Relaxed structures from a DFT study of Be on C's site next to interstitial H in C (Fd-3m)

They can include metastable forms, forms that only their symmetry keeps from distorting, and reference structures, such as a clean host or a free molecule. Many lattices were held, and may come from another functional. Learned potentials proposed many of the starting structures, and made any amorphous part.

A supercell with the defect (1 Be, 95 C and 1 H atoms, charge -1), relaxed in r2SCAN:
97
Lattice="-7.1196 3.5598 3.5598 -7.1196 -5.3397 1.7799 0 1.7799 8.8994" pbc="T T T"
C -4.005 -2.223 1.333
C -2.217 -0.456 1.319
C -4.897 -3.114 2.225
C -3.122 -1.333 2.224
C -1.345 0.448 2.219
C -4.98 0.372 2.298
C -7.568 -4.006 3.11
C -5.787 -2.227 3.112
C -4.025 -0.457 3.128
C -7.558 -0.439 3.12
C -5.797 1.314 3.137
C -2.206 1.359 3.133
C -6.68 -3.114 4
C -8.443 -1.317 4.002
C -4.893 -1.345 4.015
C -6.685 0.449 4.024
C -3.118 0.449 4.005
C -8.445 2.212 4.008
C -4.893 2.225 4.007
C -10.161 -3.03 4.084
C -11.097 -2.205 4.919
C -7.559 -2.22 4.896
C -4.007 -2.221 4.891
C -9.341 -0.438 4.9
C -5.782 -0.447 4.899
C -2.225 -0.442 4.892
C -7.566 1.328 4.902
C -4.002 1.336 4.894
C -5.782 3.114 4.892
C -8.44 -3.114 5.803
C -13.794 -1.337 5.783
C -10.238 -1.315 5.807
C -6.675 -1.332 5.788
C -3.117 -1.337 5.781
C -8.461 0.449 5.792
C -4.895 0.443 5.784
C -1.335 0.445 5.784
C -6.68 2.225 5.783
C -3.115 2.226 5.785
C -7.556 -4.001 6.68
C -9.338 -2.219 6.681
C -5.78 -2.222 6.673
C -4 -0.452 6.667
C -11.121 -0.433 6.683
C -7.564 -0.443 6.676
C -9.349 1.338 6.675
C -5.784 1.334 6.67
C -2.22 1.333 6.67
C -7.578 3.12 6.66
C -6.701 4.005 7.54
C -6.667 -3.114 7.568
C -12.018 -1.332 7.562
C -8.452 -1.333 7.568
C -4.894 -1.335 7.565
C -6.677 0.446 7.566
C -3.119 0.431 7.55
C -10.239 0.452 7.569
C -8.463 2.227 7.561
C -4.902 2.223 7.554
C -11.124 -2.224 8.449
C -7.552 -2.227 8.448
C -12.909 -0.441 8.444
C -3.991 1.317 8.438
C -5.825 3.128 8.411
C -9.343 -0.444 8.453
C -5.782 -0.444 8.456
C -7.567 1.336 8.453
H -4.168 3.273 9.244
C -8.441 -3.115 9.331
C -10.236 -1.333 9.335
C -6.675 -1.338 9.344
C -8.459 0.442 9.346
C -4.898 0.446 9.345
C -12.014 0.465 9.324
C -6.681 2.226 9.343
C -3.062 2.163 9.285
C -9.329 -2.243 10.219
C -5.779 -2.228 10.233
C -7.573 -0.456 10.237
C -11.137 -0.408 10.194
C -9.343 1.335 10.234
C -5.8 1.322 10.247
C -7.562 3.114 10.234
Be -3.931 3.044 10.417
C -12.082 -1.273 11.019
C -8.464 -1.341 11.124
C -10.238 0.447 11.125
C -6.693 0.431 11.118
C -8.454 2.224 11.125
C -6.668 3.994 11.129
C -12.889 -0.455 12.019
C -9.331 -0.43 12.031
C -11.12 1.334 12.015
C -9.341 3.111 12.011
C -7.556 4.89 12.01
C -12.002 0.44 12.911
C -10.235 2.226 12.906

A supercell with the defect (1 Be, 95 C and 1 H atoms, charge -1), relaxed in HSE06:
97
Lattice="-7.1196 3.5598 3.5598 -7.1196 -5.3397 1.7799 0 1.7799 8.8994" pbc="T T T"
C -4.005 -2.223 1.334
C -2.216 -0.457 1.319
C -4.896 -3.114 2.225
C -3.122 -1.333 2.224
C -1.345 0.448 2.219
C -4.982 0.37 2.3
C -7.568 -4.006 3.111
C -5.787 -2.227 3.112
C -4.025 -0.458 3.129
C -7.558 -0.439 3.119
C -5.798 1.315 3.138
C -2.206 1.358 3.134
C -6.68 -3.114 3.999
C -8.443 -1.317 4.002
C -4.893 -1.346 4.015
C -6.685 0.449 4.025
C -3.118 0.449 4.004
C -8.444 2.212 4.008
C -4.893 2.225 4.007
C -10.159 -3.027 4.086
C -11.098 -2.204 4.92
C -7.559 -2.22 4.897
C -4.007 -2.221 4.891
C -9.342 -0.438 4.9
C -5.783 -0.447 4.899
C -2.225 -0.442 4.892
C -7.566 1.327 4.902
C -4.002 1.336 4.894
C -5.782 3.114 4.893
C -8.439 -3.114 5.803
C -13.794 -1.337 5.783
C -10.237 -1.314 5.807
C -6.674 -1.332 5.788
C -3.117 -1.337 5.781
C -8.46 0.449 5.792
C -4.895 0.443 5.784
C -1.334 0.445 5.784
C -6.68 2.225 5.783
C -3.114 2.225 5.785
C -7.556 -4.001 6.68
C -9.339 -2.219 6.681
C -5.78 -2.222 6.673
C -4 -0.452 6.667
C -11.121 -0.433 6.684
C -7.564 -0.443 6.676
C -9.35 1.338 6.675
C -5.785 1.334 6.671
C -2.22 1.333 6.67
C -7.578 3.119 6.66
C -3.119 0.431 7.55
C -6.701 4.006 7.54
C -6.666 -3.114 7.569
C -12.018 -1.332 7.562
C -8.452 -1.333 7.568
C -4.894 -1.335 7.565
C -6.677 0.446 7.566
C -10.239 0.452 7.569
C -8.462 2.227 7.561
C -4.901 2.223 7.554
C -11.125 -2.224 8.449
C -7.552 -2.227 8.448
C -12.909 -0.441 8.444
C -3.992 1.316 8.438
C -5.826 3.128 8.41
C -9.343 -0.444 8.453
C -5.782 -0.445 8.456
C -7.567 1.336 8.453
H -4.169 3.274 9.239
C -8.44 -3.115 9.331
C -10.236 -1.333 9.336
C -6.675 -1.338 9.344
C -8.459 0.442 9.345
C -4.898 0.446 9.345
C -12.015 0.465 9.324
C -6.681 2.226 9.343
C -3.059 2.16 9.284
C -9.329 -2.243 10.219
C -5.78 -2.228 10.233
C -7.574 -0.457 10.237
C -11.137 -0.407 10.194
C -9.344 1.335 10.234
C -5.801 1.321 10.247
C -7.562 3.114 10.234
Be -3.932 3.044 10.414
C -12.084 -1.271 11.017
C -8.464 -1.341 11.124
C -10.237 0.447 11.125
C -6.693 0.431 11.118
C -8.454 2.224 11.125
C -6.668 3.994 11.129
C -12.889 -0.454 12.019
C -9.33 -0.429 12.03
C -11.121 1.334 12.015
C -9.341 3.111 12.012
C -7.556 4.89 12.01
C -12.002 0.44 12.911
C -10.235 2.226 12.906

A supercell with the defect (1 Be, 95 C and 1 H atoms, charge -1), relaxed in PBEsol:
97
Lattice="-7.1196 3.5598 3.5598 -7.1196 -5.3397 1.7799 0 1.7799 8.8994" pbc="T T T"
C -4.006 -2.222 1.334
C -2.223 -0.45 1.323
C -6.676 -4.896 2.224
C -4.897 -3.113 2.226
C -3.125 -1.33 2.225
C -1.347 0.45 2.22
C -4.983 0.368 2.3
C -7.569 -4.005 3.112
C -5.787 -2.227 3.113
C -4.026 -0.457 3.128
C -7.558 -0.438 3.12
C -5.798 1.316 3.137
C -2.207 1.359 3.133
C -6.68 -3.114 4.001
C -8.442 -1.316 4.003
C -4.894 -1.346 4.016
C -3.119 0.45 4.004
C -6.687 0.451 4.025
C -8.449 2.216 4.008
C -4.893 2.225 4.007
C -10.157 -3.027 4.086
C -11.099 -2.204 4.92
C -7.559 -2.22 4.897
C -4.007 -2.222 4.894
C -9.342 -0.438 4.9
C -5.784 -0.446 4.899
C -2.226 -0.441 4.892
C -7.568 1.331 4.903
C -4.003 1.337 4.894
C -5.783 3.114 4.893
C -8.439 -3.114 5.804
C -10.238 -1.314 5.808
C -6.675 -1.332 5.789
C -3.117 -1.337 5.781
C -4.896 0.443 5.783
C -1.334 0.445 5.784
C -8.462 0.451 5.793
C -6.681 2.226 5.783
C -3.115 2.226 5.784
C -7.555 -4.001 6.681
C -9.339 -2.219 6.681
C -5.78 -2.223 6.674
C -4.001 -0.452 6.666
C -11.122 -0.432 6.684
C -7.565 -0.442 6.676
C -9.35 1.34 6.676
C -5.786 1.334 6.67
C -2.22 1.333 6.669
C -7.578 3.12 6.661
C -3.119 0.429 7.549
C -6.699 4.005 7.544
C -6.667 -3.113 7.569
C -12.019 -1.332 7.563
C -8.453 -1.332 7.568
C -4.895 -1.336 7.565
C -6.678 0.446 7.566
C -10.24 0.453 7.569
C -8.463 2.228 7.562
C -4.903 2.221 7.553
C -11.125 -2.224 8.449
C -7.552 -2.225 8.447
C -12.908 -0.441 8.447
C -3.993 1.313 8.433
C -5.82 3.126 8.418
C -9.343 -0.442 8.452
C -5.782 -0.445 8.455
C -7.567 1.337 8.454
H -4.099 3.205 9.196
C -8.439 -3.115 9.33
C -10.234 -1.332 9.335
C -6.675 -1.337 9.345
C -8.459 0.443 9.346
C -4.899 0.446 9.345
C -12.014 0.461 9.328
C -6.681 2.225 9.344
C -3.066 2.166 9.277
C -9.326 -2.241 10.214
C -5.78 -2.228 10.233
C -7.574 -0.456 10.237
C -11.135 -0.413 10.202
C -9.344 1.335 10.235
C -5.801 1.32 10.247
C -7.562 3.115 10.234
Be -3.966 3.079 10.403
C -12.073 -1.282 11.036
C -8.464 -1.34 11.124
C -10.237 0.446 11.126
C -6.694 0.431 11.119
C -8.454 2.224 11.125
C -6.669 3.995 11.13
C -12.891 -0.453 12.018
C -9.33 -0.429 12.03
C -11.121 1.334 12.016
C -9.342 3.112 12.012
C -7.557 4.891 12.011
C -12.004 0.44 12.911
C -10.236 2.227 12.906

A supercell with the defect (1 Be, 95 C and 1 H atoms, charge -1), relaxed in RPBE:
97
Lattice="-7.1196 3.5598 3.5598 -7.1196 -5.3397 1.7799 0 1.7799 8.8994" pbc="T T T"
C -4.005 -2.222 1.334
C -2.221 -0.452 1.321
C -6.675 -4.896 2.224
C -4.897 -3.113 2.225
C -3.123 -1.331 2.225
C -1.346 0.449 2.22
C -4.981 0.371 2.298
C -7.568 -4.006 3.111
C -5.787 -2.227 3.113
C -4.025 -0.456 3.128
C -7.558 -0.439 3.12
C -5.797 1.316 3.137
C -2.207 1.358 3.133
C -6.68 -3.114 4
C -8.443 -1.317 4.002
C -4.893 -1.345 4.015
C -6.686 0.45 4.024
C -3.119 0.449 4.003
C -8.447 2.214 4.008
C -4.893 2.225 4.006
C -10.16 -3.028 4.084
C -11.098 -2.204 4.919
C -7.559 -2.22 4.897
C -4.007 -2.221 4.893
C -9.342 -0.438 4.9
C -5.783 -0.447 4.899
C -2.226 -0.442 4.892
C -7.567 1.329 4.903
C -4.002 1.336 4.894
C -5.782 3.114 4.893
C -8.44 -3.114 5.804
C -10.238 -1.314 5.807
C -6.675 -1.332 5.789
C -3.117 -1.337 5.781
C -8.461 0.45 5.792
C -4.896 0.443 5.783
C -1.334 0.445 5.784
C -6.681 2.226 5.783
C -3.115 2.226 5.785
C -7.556 -4.001 6.68
C -9.339 -2.219 6.681
C -5.78 -2.223 6.673
C -4.001 -0.452 6.667
C -11.122 -0.433 6.684
C -7.564 -0.443 6.676
C -9.35 1.339 6.675
C -5.785 1.334 6.67
C -2.22 1.333 6.67
C -7.578 3.12 6.661
C -3.119 0.43 7.55
C -6.7 4.005 7.542
C -6.666 -3.114 7.569
C -12.019 -1.332 7.563
C -8.452 -1.333 7.568
C -4.894 -1.336 7.565
C -6.677 0.446 7.566
C -10.239 0.452 7.569
C -8.462 2.228 7.562
C -4.902 2.222 7.554
C -11.125 -2.224 8.449
C -7.552 -2.226 8.447
C -12.909 -0.441 8.446
C -3.993 1.315 8.436
C -5.823 3.127 8.415
C -9.343 -0.443 8.453
C -5.782 -0.445 8.456
C -7.567 1.336 8.454
H -4.132 3.239 9.215
C -8.44 -3.115 9.331
C -10.235 -1.332 9.335
C -6.675 -1.338 9.345
C -8.459 0.443 9.346
C -4.898 0.446 9.345
C -12.015 0.463 9.326
C -6.681 2.225 9.343
C -3.064 2.165 9.282
C -9.328 -2.242 10.217
C -5.78 -2.228 10.233
C -7.574 -0.456 10.237
C -11.136 -0.41 10.198
C -9.343 1.335 10.234
C -5.801 1.321 10.247
C -7.562 3.114 10.234
Be -3.95 3.063 10.407
C -12.076 -1.279 11.029
C -8.464 -1.34 11.124
C -10.237 0.446 11.126
C -6.693 0.431 11.118
C -8.454 2.224 11.125
C -6.668 3.995 11.13
C -12.889 -0.454 12.019
C -9.33 -0.429 12.03
C -11.121 1.334 12.015
C -9.341 3.112 12.012
C -7.557 4.89 12.011
C -12.003 0.44 12.911
C -10.235 2.226 12.906
